Relaxed point defects in LiZr2Cu3O6 (P63/mcm)

Each is one defect in a periodic cell, named by the atoms that it adds and removes. Nearby atoms may have rearranged, and its site needn't be the most stable one. Unless it was free, the lattice is the bulk crystal's, which may come from another functional.

Li in place of one O atom (Cu18Li7O35Zr12, charge -1), loosely relaxed in r2SCAN:
72
Lattice="8.401 4.8503 0 0 9.7007 0 0 0 11.4849" pbc="T T T"
Li 2.786 4.81 0.05
Zr 5.681 6.437 0.103
Zr 2.849 7.982 0.068
Zr 0.031 6.426 0.205
Li 5.673 9.663 0.211
Zr 2.874 11.327 0.349
O 1.777 3.261 1.023
O 4.845 11.361 0.999
O 4.889 4.768 1.055
O 1.889 6.424 1.061
O 7.523 6.533 1.101
O 4.733 8.002 1.056
O 7.549 9.608 1.058
O 7.406 12.859 1.112
Li 8.378 14.506 1.401
Cu 2.259 9.753 2.655
Cu 1.845 7.331 2.818
Cu 2.04 2.501 2.852
Cu 4.842 4.773 2.88
Cu 7.467 6.665 2.924
Cu 4.427 8.162 2.881
Cu 7.491 9.65 2.887
Cu 4.243 11.22 2.866
Cu 7.412 12.738 2.941
O 1.823 6.628 4.647
O 1.72 3.22 4.67
O 4.734 4.79 4.697
O 7.443 6.568 4.727
O 4.556 8.029 4.716
O 1.878 9.584 4.733
O 7.546 9.649 4.705
O 4.758 11.368 4.731
O 7.379 12.886 4.747
Zr 2.786 11.293 5.424
Li 2.75 4.838 5.551
Zr 0.02 6.458 5.595
Zr 5.567 6.465 5.637
Li 8.396 14.541 5.674
Li 5.605 9.722 5.805
Zr 0.031 3.224 5.885
Zr 2.76 8.117 5.893
Zr 5.552 12.885 5.904
O 1.051 1.689 6.794
O 3.706 3.078 6.796
O 0.848 4.897 6.793
O 6.417 4.89 6.781
O 3.82 6.537 6.826
O 6.529 7.982 6.799
O 3.578 9.76 6.847
O 6.629 11.358 6.814
O 0.943 7.89 6.875
Cu 1.187 1.725 8.623
Cu 3.683 3.063 8.636
Cu 0.878 4.891 8.613
Cu 6.39 4.861 8.584
Cu 6.59 7.957 8.611
Cu 6.68 11.398 8.62
Cu 3.789 6.513 8.653
Cu 1.066 7.844 8.688
Cu 3.444 9.76 8.698
Li 0.086 9.673 10.289
O 0.849 4.904 10.435
O 6.544 4.86 10.403
O 6.618 7.911 10.427
O 6.74 11.401 10.43
O 1.075 1.609 10.479
O 3.754 3.113 10.486
O 3.858 6.493 10.493
O 1.006 7.993 10.53
O 3.424 9.701 10.573
Zr 5.621 12.882 11.335
Zr 0.097 3.22 11.361

Li in place of one O atom (Cu18Li7O35Zr12, charge -3), loosely relaxed in r2SCAN:
72
Lattice="8.401 4.8503 0 0 9.7007 0 0 0 11.4849" pbc="T T T"
Zr 0.1 3.23 0.059
Li 2.797 4.85 0.052
Zr 0.104 6.483 0.094
Li 5.746 9.699 0.202
Zr 2.892 8.077 0.316
Zr 2.881 11.318 0.313
O 1.879 3.296 1.04
O 4.893 4.846 1.013
O 1.901 6.392 1.045
O 4.877 8.008 1.028
O 4.871 11.387 1.013
O 7.44 6.568 1.104
O 7.599 9.699 1.093
O 7.425 12.844 1.11
Li 8.282 4.852 1.291
Cu 2.128 9.7 2.549
Cu 1.943 2.41 2.848
Cu 4.853 4.845 2.842
Cu 1.931 7.296 2.848
Cu 7.561 6.653 2.937
Cu 4.092 8.331 2.867
Cu 7.551 9.72 2.916
Cu 4.099 11.064 2.858
Cu 7.564 12.74 2.943
O 1.766 3.222 4.652
O 4.806 4.847 4.665
O 1.763 6.479 4.656
O 7.441 6.542 4.748
O 4.763 8.028 4.7
O 7.555 9.705 4.733
O 4.758 11.375 4.701
O 1.712 9.701 4.809
O 7.441 12.858 4.756
Zr 2.799 8.112 5.483
Zr 2.793 11.292 5.487
Li 2.75 4.855 5.671
Zr 0.046 3.229 5.764
Zr 0.045 6.478 5.775
Zr 5.576 6.493 5.766
Li 0.01 9.699 5.761
Li 5.607 9.706 5.766
Zr 5.573 12.907 5.773
O 1.066 1.785 6.827
O 3.754 3.127 6.757
O 0.868 4.849 6.822
O 6.441 4.852 6.807
O 3.756 6.572 6.752
O 1.069 7.924 6.827
O 6.597 8.007 6.816
O 3.571 9.702 6.756
O 6.589 11.388 6.82
Cu 1.215 1.837 8.643
Cu 3.711 3.095 8.599
Cu 6.461 4.843 8.607
Cu 0.896 4.857 8.639
Cu 3.729 6.612 8.595
Cu 1.212 7.857 8.645
Cu 6.642 8.017 8.618
Cu 3.449 9.692 8.645
Cu 6.658 11.389 8.622
Li 0.24 9.694 10.296
O 3.81 3.118 10.441
O 6.649 4.85 10.413
O 3.823 6.582 10.439
O 6.71 8 10.421
O 6.731 11.415 10.425
O 1.079 1.711 10.483
O 0.848 4.862 10.455
O 1.083 7.976 10.486
O 3.434 9.697 10.554
Zr 5.636 6.497 11.404
Zr 5.633 12.902 11.391

Li in place of one O atom (Cu18Li7O35Zr12, charge +2, atomic moments summing to 0.6 μB), loosely relaxed in r2SCAN:
72
Lattice="8.401 4.8503 0 0 9.7007 0 0 0 11.4849" pbc="T T T"
Li 2.862 4.868 0.058
Zr 2.912 7.992 0.109
Zr 0.054 3.239 0.197
Li 5.674 9.712 0.166
Zr 5.705 12.94 0.19
O 1.95 3.078 1.044
O 1.828 6.517 1.043
O 4.763 7.993 1.018
O 4.614 11.369 1.002
O 4.85 4.909 1.052
O 7.438 6.501 1.117
O 7.602 9.759 1.062
O 7.538 12.81 1.122
Li 8.329 4.828 1.438
Cu 4.615 8.068 2.849
Cu 2.429 9.561 2.75
Cu 4.542 11.286 2.837
Cu 1.895 3.056 2.866
Cu 4.804 4.903 2.875
Cu 1.815 6.686 2.863
Cu 7.341 6.699 2.937
Cu 7.572 9.746 2.898
Cu 7.446 12.637 2.944
O 2.016 9.729 4.613
O 1.826 3.128 4.677
O 4.763 4.892 4.686
O 7.393 6.547 4.734
O 1.761 6.571 4.682
O 4.646 7.987 4.677
O 7.576 9.747 4.718
O 4.599 11.372 4.661
O 7.458 12.834 4.738
Zr 5.586 3.229 5.634
Zr 2.794 8.101 5.637
Zr 0.004 3.246 5.681
Li 8.361 4.851 5.694
Li 2.806 4.853 5.755
Li 5.624 9.71 5.784
Zr 2.792 11.3 5.795
Zr 0.003 6.475 5.896
Zr 5.592 6.479 5.858
O 0.979 1.733 6.809
O 3.797 3.166 6.766
O 0.866 4.823 6.824
O 6.419 4.816 6.782
O 3.742 6.568 6.801
O 1.032 8.02 6.823
O 6.597 8.036 6.817
O 3.604 9.677 6.824
O 6.536 11.415 6.814
Cu 1.067 1.801 8.623
Cu 3.826 3.238 8.581
Cu 0.927 4.807 8.646
Cu 6.346 4.794 8.588
Cu 3.747 6.541 8.623
Cu 1.14 7.966 8.635
Cu 6.659 8.014 8.634
Cu 3.527 9.667 8.65
Cu 6.578 11.419 8.634
Li 0.046 9.707 10.262
O 3.922 3.263 10.413
O 6.523 4.786 10.417
O 0.987 1.675 10.464
O 0.926 4.775 10.481
O 3.792 6.542 10.465
O 6.743 7.989 10.459
O 1.074 8.079 10.481
O 3.52 9.654 10.502
O 6.605 11.455 10.461
Zr 2.911 1.762 11.231
Zr 0.063 6.442 11.328
Zr 5.693 6.455 11.34

Li in place of one O atom (Cu18Li7O35Zr12, charge -2, atomic moments summing to 0.6 μB), loosely relaxed in r2SCAN:
72
Lattice="8.401 4.8503 0 0 9.7007 0 0 0 11.4849" pbc="T T T"
Zr 0.081 3.222 0.034
Li 2.781 4.837 0.06
Zr 0.082 6.449 0.07
Li 5.712 9.681 0.238
Zr 2.882 8.039 0.278
Zr 2.87 11.323 0.3
O 1.841 3.278 1.044
O 4.9 4.823 1.046
O 4.845 8.001 1.033
O 4.841 11.365 1.029
O 1.857 6.39 1.05
O 7.461 6.541 1.114
O 7.572 9.679 1.076
O 7.447 12.832 1.117
Li 8.325 4.83 1.304
Cu 2.207 9.7 2.648
Cu 1.944 7.302 2.846
Cu 1.954 2.4 2.856
Cu 4.841 4.81 2.871
Cu 7.513 6.629 2.944
Cu 4.16 8.267 2.865
Cu 7.51 9.69 2.904
Cu 4.177 11.133 2.87
Cu 7.47 12.737 2.944
O 1.76 6.482 4.643
O 1.741 3.199 4.661
O 4.751 4.818 4.691
O 4.7 8.014 4.708
O 7.527 9.676 4.723
O 4.708 11.358 4.721
O 7.425 6.517 4.752
O 1.74 9.678 4.789
O 7.402 12.855 4.752
Zr 2.759 11.286 5.529
Li 2.727 4.826 5.601
Zr 2.765 8.089 5.57
Li 8.352 4.852 5.678
Zr 0.023 6.459 5.729
Zr 0.018 3.214 5.792
Zr 5.551 6.468 5.754
Li 5.609 9.682 5.752
Zr 5.545 12.888 5.819
O 1.038 1.765 6.844
O 3.732 3.099 6.797
O 0.841 4.844 6.808
O 6.416 4.841 6.805
O 3.759 6.572 6.793
O 1.039 7.879 6.843
O 6.56 7.992 6.811
O 3.527 9.69 6.793
O 6.58 11.365 6.814
Cu 3.701 3.081 8.637
Cu 0.895 4.848 8.624
Cu 6.415 4.832 8.606
Cu 3.729 6.58 8.635
Cu 6.602 7.979 8.615
Cu 6.629 11.386 8.618
Cu 1.199 1.8 8.66
Cu 1.185 7.844 8.66
Cu 3.423 9.69 8.673
Li 0.173 9.678 10.257
O 0.846 4.843 10.44
O 6.607 4.832 10.415
O 6.688 7.953 10.418
O 6.704 11.413 10.422
O 1.068 1.663 10.505
O 3.798 3.116 10.481
O 3.812 6.537 10.481
O 1.069 7.992 10.506
O 3.428 9.686 10.573
Zr 5.64 6.468 11.443
Zr 5.632 12.893 11.413

Li in place of one O atom (Cu18Li7O35Zr12, charge -4, atomic moments summing to 0.7 μB), loosely relaxed in r2SCAN:
72
Lattice="8.401 4.8503 0 0 9.7007 0 0 0 11.4849" pbc="T T T"
Zr 0.039 3.222 0.075
Li 2.761 4.845 0.122
Zr 0.046 6.483 0.101
Zr 2.861 8.115 0.329
Li 5.665 9.692 0.281
Zr 2.853 11.275 0.333
Li 8.138 4.848 0.86
O 1.836 3.297 1.029
O 4.817 4.847 0.984
O 1.853 6.388 1.033
O 7.37 6.63 1.093
O 4.817 7.998 1.067
O 7.54 9.698 1.084
O 4.81 11.399 1.058
O 7.361 12.775 1.099
Cu 1.906 9.698 2.571
Cu 4.814 4.844 2.809
Cu 1.94 2.458 2.87
Cu 8.175 6.066 2.95
Cu 1.933 7.242 2.869
Cu 3.986 8.455 2.876
Cu 7.542 9.713 2.899
Cu 3.99 10.943 2.876
Cu 8.171 13.333 2.957
O 4.825 4.847 4.629
O 1.817 3.238 4.684
O 1.821 6.461 4.687
O 7.47 6.551 4.728
O 4.732 8.014 4.658
O 7.591 9.707 4.706
O 4.731 11.401 4.658
O 7.466 12.858 4.742
O 1.722 9.705 5.034
Li 8.308 4.855 5.623
Zr 2.82 8.108 5.552
Zr 2.823 11.3 5.557
Zr 0.047 3.229 5.733
Li 2.747 4.858 5.713
Zr 0.053 6.481 5.738
Zr 5.622 6.503 5.682
Zr 5.616 12.9 5.699
Li 5.618 9.7 5.846
O 3.821 3.123 6.785
O 0.856 4.852 6.819
O 6.423 4.857 6.795
O 3.827 6.583 6.77
O 6.588 8.032 6.781
O 3.69 9.702 6.779
O 6.589 11.366 6.785
O 1.118 1.902 6.9
O 1.118 7.81 6.902
Cu 3.77 3.06 8.622
Cu 6.374 4.847 8.607
Cu 0.841 4.852 8.634
Cu 3.793 6.654 8.611
Cu 6.558 8.074 8.59
Cu 6.586 11.326 8.595
Cu 1.239 1.891 8.712
Cu 1.235 7.805 8.716
Cu 3.584 9.687 8.652
Li 0.174 9.697 10.031
O 6.636 4.848 10.424
O 0.79 4.857 10.441
O 6.663 7.999 10.393
O 6.682 11.409 10.397
O 1.026 1.63 10.539
O 3.785 3.053 10.457
O 3.794 6.644 10.451
O 1.026 8.06 10.546
O 3.481 9.696 10.531
Zr 5.628 6.517 11.448
Zr 5.624 12.879 11.444

Li in place of one Zr atom (Cu18Li7O36Zr11, charge -3), loosely relaxed in r2SCAN:
72
Lattice="8.401 4.8503 0 0 9.7007 0 0 0 11.4849" pbc="T T T"
Li 0.002 3.246 0.006
Li 2.737 4.807 -0.001
Li 5.672 9.656 -0.001
Zr 5.596 3.231 0.072
O 4.77 4.866 1.046
O 1.917 3.218 1.08
O 7.429 6.435 1.082
O 1.803 6.585 1.089
O 4.603 7.973 1.084
O 1.996 9.701 1.087
O 7.454 9.754 1.078
O 4.603 11.404 1.055
O 7.423 12.835 1.053
Cu 1.872 3.206 2.872
Cu 4.758 4.881 2.86
Cu 1.801 6.545 2.9
Cu 7.44 6.478 2.874
Cu 4.628 7.995 2.895
Cu 1.977 9.718 2.898
Cu 7.499 9.729 2.87
Cu 4.601 11.376 2.869
Cu 7.447 12.848 2.868
O 1.898 3.13 4.709
O 4.757 4.939 4.696
O 1.764 6.502 4.731
O 7.36 6.5 4.712
O 4.689 7.982 4.727
O 1.958 9.776 4.73
O 7.555 9.784 4.706
O 4.553 11.345 4.704
O 7.502 12.822 4.705
Zr 0.007 3.238 5.516
Zr 5.599 3.234 5.502
Zr 2.803 8.081 5.562
Li 0 0.006 5.743
Li 2.8 4.849 5.743
Li 5.607 9.701 5.741
Zr 2.797 1.632 5.96
Zr 0 6.459 5.962
Zr 5.608 6.473 5.959
O 0.902 1.73 6.765
O 3.852 3.213 6.76
O 0.847 4.767 6.774
O 6.451 4.765 6.762
O 3.716 6.571 6.79
O 1.036 8.053 6.787
O 6.654 8.058 6.762
O 3.649 9.632 6.79
O 6.502 11.431 6.76
Cu 0.956 1.631 8.6
Cu 3.811 3.159 8.591
Cu 6.427 4.821 8.593
Cu 0.898 4.852 8.609
Cu 3.78 6.538 8.626
Cu 0.976 8.022 8.624
Cu 6.545 8.063 8.598
Cu 3.647 9.7 8.627
Cu 6.567 11.424 8.592
O 0.974 1.565 10.391
O 3.807 3.124 10.402
O 6.407 4.84 10.405
O 0.951 4.899 10.399
O 3.796 6.557 10.441
O 0.98 7.99 10.438
O 6.476 8.076 10.389
O 3.631 9.709 10.441
O 6.596 11.439 10.403
Zr 2.8 8.086 11.443
Zr 2.635 1.712 11.474
Li 8.399 4.929 11.475
Zr 0.005 6.276 11.476
Zr 5.773 6.566 11.471

Cu in place of one O atom (Cu19Li6O35Zr12, charge +1), loosely relaxed in r2SCAN:
72
Lattice="8.401 4.8503 0 0 9.7007 0 0 0 11.4849" pbc="T T T"
Li 2.774 4.82 0.075
Zr 5.646 6.45 0.192
Li 5.582 9.707 0.183
Zr 8.388 11.302 0.168
Zr 2.777 1.646 0.252
O 1.738 3.225 1.047
O 1.879 6.511 1.027
O 4.579 8.024 1.028
O 7.511 9.653 1.035
O 4.77 4.782 1.056
O 7.463 6.637 1.085
O 4.689 11.409 1.066
O 7.388 12.938 1.066
Cu 0.498 9.381 1.494
Cu 2.32 9.868 2.744
Cu 1.808 3.038 2.87
Cu 4.775 4.771 2.882
Cu 7.585 6.452 2.899
Cu 1.845 6.633 2.852
Cu 4.534 8.109 2.858
Cu 7.526 9.687 2.865
Cu 4.612 11.337 2.897
Cu 7.322 12.856 2.91
O 1.802 3.11 4.696
O 4.769 4.767 4.7
O 7.505 6.505 4.719
O 1.857 6.583 4.672
O 4.621 8.024 4.679
O 7.59 9.637 4.685
O 2.122 9.661 4.651
O 4.676 11.395 4.725
O 7.381 12.844 4.724
Zr 0.028 6.445 5.628
Zr 5.616 6.445 5.589
Zr 2.825 11.284 5.681
Li 2.841 4.821 5.774
Li 8.367 4.845 5.792
Zr 2.822 8.085 5.836
Li 5.651 9.668 5.775
Zr 0.021 3.211 5.852
Zr 5.609 12.903 5.899
O 1.03 1.662 6.819
O 3.76 3.126 6.838
O 0.874 4.868 6.79
O 6.45 4.881 6.782
O 3.846 6.512 6.769
O 0.966 7.97 6.78
O 6.56 7.96 6.77
O 6.643 11.346 6.815
O 3.621 9.711 6.884
Cu 1.089 1.713 8.637
Cu 0.867 4.877 8.616
Cu 6.341 4.881 8.589
Cu 3.821 6.508 8.593
Cu 1.04 7.922 8.598
Cu 6.559 7.943 8.591
Cu 6.622 11.377 8.638
Cu 3.712 3.128 8.661
Cu 3.501 9.703 8.71
O 0.818 4.926 10.444
O 6.426 4.892 10.413
O 3.845 6.48 10.426
O 6.535 7.914 10.416
O 0.939 7.977 10.431
O 1.037 1.645 10.473
O 3.686 3.108 10.497
Li 8.376 4.841 10.466
O 6.639 11.398 10.465
O 3.446 9.752 10.557
Zr 5.556 3.23 11.324
Zr 2.832 7.952 11.325
Zr 8.376 8.102 11.315

Cu in place of one O atom (Cu19Li6O35Zr12, charge +3), loosely relaxed in r2SCAN:
72
Lattice="8.401 4.8503 0 0 9.7007 0 0 0 11.4849" pbc="T T T"
Li 5.598 9.758 0.101
Zr 0.04 3.252 0.165
Zr 5.692 3.294 0.191
O 1.802 6.728 1.025
O 4.618 8.024 0.965
O 4.568 11.417 1.007
O 1.928 3.043 1.054
O 4.807 4.939 1.072
O 7.438 6.536 1.093
O 7.622 9.786 1.065
O 7.539 12.868 1.14
Cu 0.55 9.133 2.111
Cu 1.731 6.868 2.835
Cu 4.517 8.101 2.795
Cu 4.596 11.39 2.843
Cu 1.896 2.893 2.869
Cu 4.788 4.782 2.879
Cu 7.583 6.354 2.893
Cu 7.533 9.765 2.892
Cu 7.165 12.635 2.944
Cu 2.649 9.859 2.996
O 1.699 6.584 4.636
O 4.576 7.939 4.615
O 1.778 3.037 4.677
O 4.722 4.79 4.681
O 7.413 6.457 4.694
O 1.905 9.69 4.698
O 7.541 9.673 4.705
O 4.536 11.358 4.67
O 7.346 12.741 4.736
Li 2.793 4.788 5.7
Zr 5.574 6.416 5.734
Zr 2.758 8.035 5.7
Zr 8.364 8.045 5.715
Li 8.365 14.513 5.741
Li 5.585 9.645 5.812
Zr 5.548 12.88 5.751
Zr 2.753 11.268 5.854
Zr 8.364 11.262 5.853
O 3.723 6.485 6.729
O 0.929 1.677 6.828
O 3.722 3.143 6.799
O 0.83 4.777 6.815
O 6.389 4.799 6.785
O 6.543 7.944 6.788
O 0.959 7.982 6.797
O 3.615 9.622 6.815
O 6.512 11.343 6.842
Cu 3.754 6.409 8.543
Cu 0.996 1.706 8.637
Cu 3.802 3.324 8.597
Cu 0.939 4.794 8.644
Cu 6.373 4.812 8.598
Cu 6.624 7.971 8.618
Cu 0.998 8.056 8.604
Cu 3.551 9.673 8.637
Cu 6.564 11.396 8.661
O 3.912 3.373 10.419
O 6.463 4.822 10.432
O 3.821 6.449 10.377
O 0.981 8.128 10.434
O 0.984 1.696 10.469
O 0.956 4.814 10.492
O 6.718 8.006 10.455
O 3.563 9.73 10.488
O 6.572 11.482 10.49
Li 8.364 4.912 10.684
Zr 2.924 1.854 11.166
Zr 0.033 6.448 11.321
Zr 2.907 7.944 11.273
Zr 5.711 6.485 11.427
Li 2.918 4.873 11.458

Cu in place of one O atom (Cu19Li6O35Zr12, charge -1), loosely relaxed in r2SCAN:
72
Lattice="8.401 4.8503 0 0 9.7007 0 0 0 11.4849" pbc="T T T"
Li 2.765 4.782 0.096
Zr 5.655 6.443 0.169
Li 5.606 9.703 0.153
Zr 8.384 11.282 0.192
Zr 2.78 11.302 0.4
O 1.728 3.269 1.035
O 4.782 4.773 1.046
O 1.896 6.453 0.993
O 4.58 8.008 1.03
O 7.508 9.638 1.047
O 4.786 11.382 0.991
O 7.448 6.641 1.09
O 7.351 12.88 1.09
Cu 0.647 9.085 1.571
Cu 1.842 6.944 2.803
Cu 2.321 9.958 2.826
Cu 2.082 2.657 2.881
Cu 4.793 4.719 2.874
Cu 7.635 6.431 2.893
Cu 4.452 8.151 2.858
Cu 7.494 9.68 2.874
Cu 4.309 11.324 2.888
Cu 7.253 12.838 2.934
O 1.849 6.655 4.64
O 1.76 3.262 4.709
O 4.777 4.772 4.692
O 7.503 6.534 4.71
O 4.576 8.038 4.681
O 7.559 9.649 4.691
O 7.377 12.892 4.745
O 1.925 9.597 4.772
O 4.8 11.39 4.764
Zr 2.826 11.327 5.442
Zr 0.03 6.464 5.566
Zr 5.607 6.466 5.574
Li 2.809 4.826 5.702
Li 0.039 9.703 5.704
Li 5.636 9.735 5.768
Zr 0.053 3.225 5.88
Zr 2.807 8.121 5.912
Zr 5.586 12.903 5.95
O 1.072 1.694 6.799
O 3.724 3.115 6.813
O 0.856 4.916 6.785
O 6.439 4.921 6.787
O 3.838 6.497 6.767
O 0.952 7.922 6.822
O 6.548 7.966 6.771
O 3.634 9.77 6.839
O 6.671 11.362 6.815
Cu 1.157 1.704 8.629
Cu 3.645 3.063 8.649
Cu 0.834 4.922 8.604
Cu 6.386 4.925 8.594
Cu 3.843 6.479 8.587
Cu 0.985 7.884 8.628
Cu 6.548 7.939 8.592
Cu 6.685 11.378 8.622
Cu 3.488 9.808 8.683
O 0.787 4.924 10.426
O 6.459 4.89 10.415
O 3.859 6.487 10.416
O 6.551 7.92 10.416
O 6.676 11.394 10.434
O 1.039 1.628 10.476
O 3.676 3.103 10.496
O 0.927 7.973 10.452
O 3.434 9.749 10.548
Li 8.398 4.857 10.604
Zr 0.032 3.218 11.335
Zr 2.821 7.97 11.321
Zr 5.545 12.896 11.299

Cu in place of one O atom (Cu19Li6O35Zr12, charge -3), loosely relaxed in r2SCAN:
72
Lattice="8.401 4.8503 0 0 9.7007 0 0 0 11.4849" pbc="T T T"
Zr 0.015 3.203 0.021
Li 2.777 4.749 0.092
Zr 0.041 6.421 0.101
Zr 5.701 6.43 0.069
Zr 2.903 7.939 0.099
Li 5.659 9.685 0.236
Zr 2.757 11.237 0.459
O 1.802 3.288 1.047
O 4.823 4.77 1.029
O 1.878 6.357 1.013
O 4.773 7.974 0.996
O 4.777 11.359 1.032
O 7.523 9.686 1.072
O 7.326 12.767 1.103
O 7.336 6.748 1.179
Cu 0.495 9.17 1.429
Cu 1.855 7.43 2.724
Cu 4.031 8.526 2.767
Cu 2.022 2.605 2.912
Cu 4.805 4.672 2.857
Cu 8.225 6.121 2.872
Cu 7.465 9.782 2.891
Cu 2.117 9.905 2.884
Cu 4.183 11.119 2.928
Cu 7.337 12.847 2.96
O 1.755 6.606 4.542
O 7.475 6.57 4.649
O 4.709 8.009 4.592
O 1.815 3.295 4.732
O 4.791 4.777 4.68
O 7.535 9.71 4.702
O 4.763 11.408 4.786
O 7.388 12.902 4.785
O 1.692 9.717 4.915
Zr 2.797 1.619 5.54
Zr 2.818 8.128 5.526
Zr 5.619 6.492 5.576
Zr 0.018 3.232 5.744
Zr 0.054 6.488 5.668
Li 2.786 4.821 5.768
Li 8.358 4.867 5.756
Li 5.636 9.729 5.767
Zr 5.579 12.913 5.908
O 3.801 6.583 6.701
O 6.555 7.999 6.747
O 3.734 3.135 6.85
O 0.847 4.89 6.785
O 6.459 4.919 6.788
O 1.077 7.869 6.818
O 3.586 9.708 6.797
O 6.636 11.373 6.827
O 1.046 1.829 6.863
Cu 3.776 6.584 8.55
Cu 0.834 4.863 8.603
Cu 6.427 4.86 8.592
Cu 1.161 7.866 8.626
Cu 6.584 7.96 8.557
Cu 6.637 11.356 8.628
Cu 1.157 1.779 8.687
Cu 3.637 3.044 8.684
Cu 3.401 9.701 8.672
O 6.539 4.797 10.406
O 0.771 4.856 10.419
O 3.848 6.513 10.403
O 6.654 7.89 10.36
Li 0.095 9.663 10.439
O 6.652 11.354 10.432
O 1.025 1.637 10.534
O 3.671 3.048 10.523
O 1.015 7.938 10.456
O 3.348 9.691 10.583
Zr 5.535 12.842 11.355

Cu in place of one O atom (Cu19Li6O35Zr12, charge +2, atomic moments summing to 0.8 μB), loosely relaxed in r2SCAN:
72
Lattice="8.401 4.8503 0 0 9.7007 0 0 0 11.4849" pbc="T T T"
Li 2.835 4.795 0.098
Zr 2.826 1.66 0.161
Zr 0.008 6.446 0.173
Zr 5.677 6.426 0.204
Li 5.609 9.678 0.156
O 1.774 3.186 1.046
O 1.9 6.581 1.039
O 4.573 7.989 1.016
O 7.569 9.62 1.046
O 4.702 11.384 1.037
O 4.803 4.76 1.059
O 7.54 6.545 1.094
O 7.403 12.888 1.088
Cu 0.232 9.664 1.529
Cu 4.492 8.098 2.848
Cu 2.238 9.842 2.777
Cu 1.799 2.972 2.866
Cu 4.78 4.767 2.881
Cu 7.538 6.606 2.927
Cu 1.849 6.735 2.858
Cu 7.557 9.648 2.878
Cu 4.561 11.319 2.866
Cu 7.382 12.798 2.921
O 1.775 3.102 4.686
O 4.757 4.799 4.691
O 1.819 6.607 4.67
O 7.454 6.556 4.727
O 4.593 8.019 4.67
O 2.043 9.669 4.672
O 7.582 9.655 4.696
O 4.634 11.4 4.69
O 7.387 12.845 4.726
Zr 5.587 6.464 5.634
Zr 0.008 6.451 5.674
Zr 2.802 11.295 5.691
Li 2.831 4.835 5.773
Li 8.375 4.851 5.787
Zr 2.8 8.092 5.829
Li 5.617 9.685 5.789
Zr 0.004 3.227 5.866
Zr 5.592 12.912 5.851
O 1.004 1.671 6.818
O 3.753 3.139 6.823
O 0.876 4.869 6.806
O 6.426 4.874 6.778
O 3.8 6.51 6.774
O 0.963 7.97 6.807
O 6.547 7.974 6.806
O 6.602 11.361 6.811
O 3.621 9.714 6.863
Cu 1.086 1.715 8.628
Cu 3.717 3.146 8.645
Cu 0.921 4.88 8.63
Cu 6.336 4.879 8.586
Cu 3.827 6.442 8.59
Cu 1.027 7.905 8.617
Cu 6.563 7.943 8.628
Cu 6.624 11.37 8.632
Cu 3.527 9.713 8.688
O 6.451 4.881 10.414
O 3.893 6.411 10.423
Li 8.392 14.531 10.408
O 1.046 1.622 10.461
O 3.727 3.11 10.49
O 0.884 4.916 10.464
O 6.565 7.906 10.459
O 0.953 7.987 10.451
O 3.487 9.723 10.541
O 6.672 11.373 10.461
Zr 2.872 7.904 11.24
Zr 0.028 3.25 11.299
Zr 5.627 12.917 11.331

Cu in place of one O atom (Cu19Li6O35Zr12, charge -2, atomic moments summing to 0.7 μB), loosely relaxed in r2SCAN:
72
Lattice="8.401 4.8503 0 0 9.7007 0 0 0 11.4849" pbc="T T T"
Zr 2.875 7.924 0.002
Li 2.786 4.772 0.117
Zr 5.703 6.43 0.128
Zr 0.017 6.425 0.153
Li 5.627 9.687 0.241
Zr 2.773 11.283 0.424
O 1.769 3.296 1.037
O 4.817 4.764 1.034
O 1.889 6.386 1.018
O 4.696 7.991 1.012
O 4.78 11.373 1.003
O 7.496 9.669 1.052
O 7.308 12.811 1.092
O 7.389 6.731 1.159
Cu 0.517 9.122 1.497
Cu 1.833 7.389 2.745
Cu 4.218 8.44 2.822
Cu 2.188 9.924 2.836
Cu 2.055 2.624 2.892
Cu 4.794 4.655 2.859
Cu 8.189 6.148 2.865
Cu 7.448 9.762 2.871
Cu 4.246 11.168 2.903
Cu 7.283 12.837 2.951
O 7.484 6.572 4.641
O 1.809 6.709 4.579
O 1.792 3.275 4.719
O 4.781 4.758 4.677
O 4.572 8.039 4.662
O 7.545 9.677 4.681
O 4.781 11.397 4.777
O 7.379 12.912 4.771
O 1.847 9.628 4.852
Zr 5.616 6.48 5.513
Zr 2.813 11.315 5.475
Zr 0.049 6.474 5.568
Li 8.399 4.868 5.687
Zr 0.027 3.223 5.808
Li 2.808 4.793 5.761
Li 5.643 9.733 5.771
Zr 2.807 8.109 5.864
Zr 5.587 12.908 5.946
O 6.534 7.978 6.736
O 1.052 1.749 6.817
O 3.722 3.121 6.825
O 0.85 4.905 6.763
O 6.443 4.941 6.768
O 3.841 6.495 6.753
O 6.66 11.358 6.808
O 0.982 7.862 6.86
O 3.603 9.758 6.865
Cu 1.146 1.741 8.649
Cu 0.818 4.89 8.586
Cu 6.403 4.901 8.575
Cu 3.826 6.489 8.586
Cu 6.571 7.937 8.554
Cu 6.67 11.379 8.611
Cu 3.636 3.053 8.659
Cu 1.06 7.864 8.664
Cu 3.423 9.759 8.714
O 6.503 4.843 10.396
O 0.758 4.899 10.408
O 3.852 6.483 10.425
O 6.611 7.883 10.37
O 6.68 11.394 10.417
O 1.031 1.634 10.504
O 3.663 3.07 10.5
O 0.978 7.971 10.489
Li 0.05 9.69 10.481
O 3.364 9.71 10.59
Zr 5.533 12.868 11.309
Zr 0.026 3.218 11.427
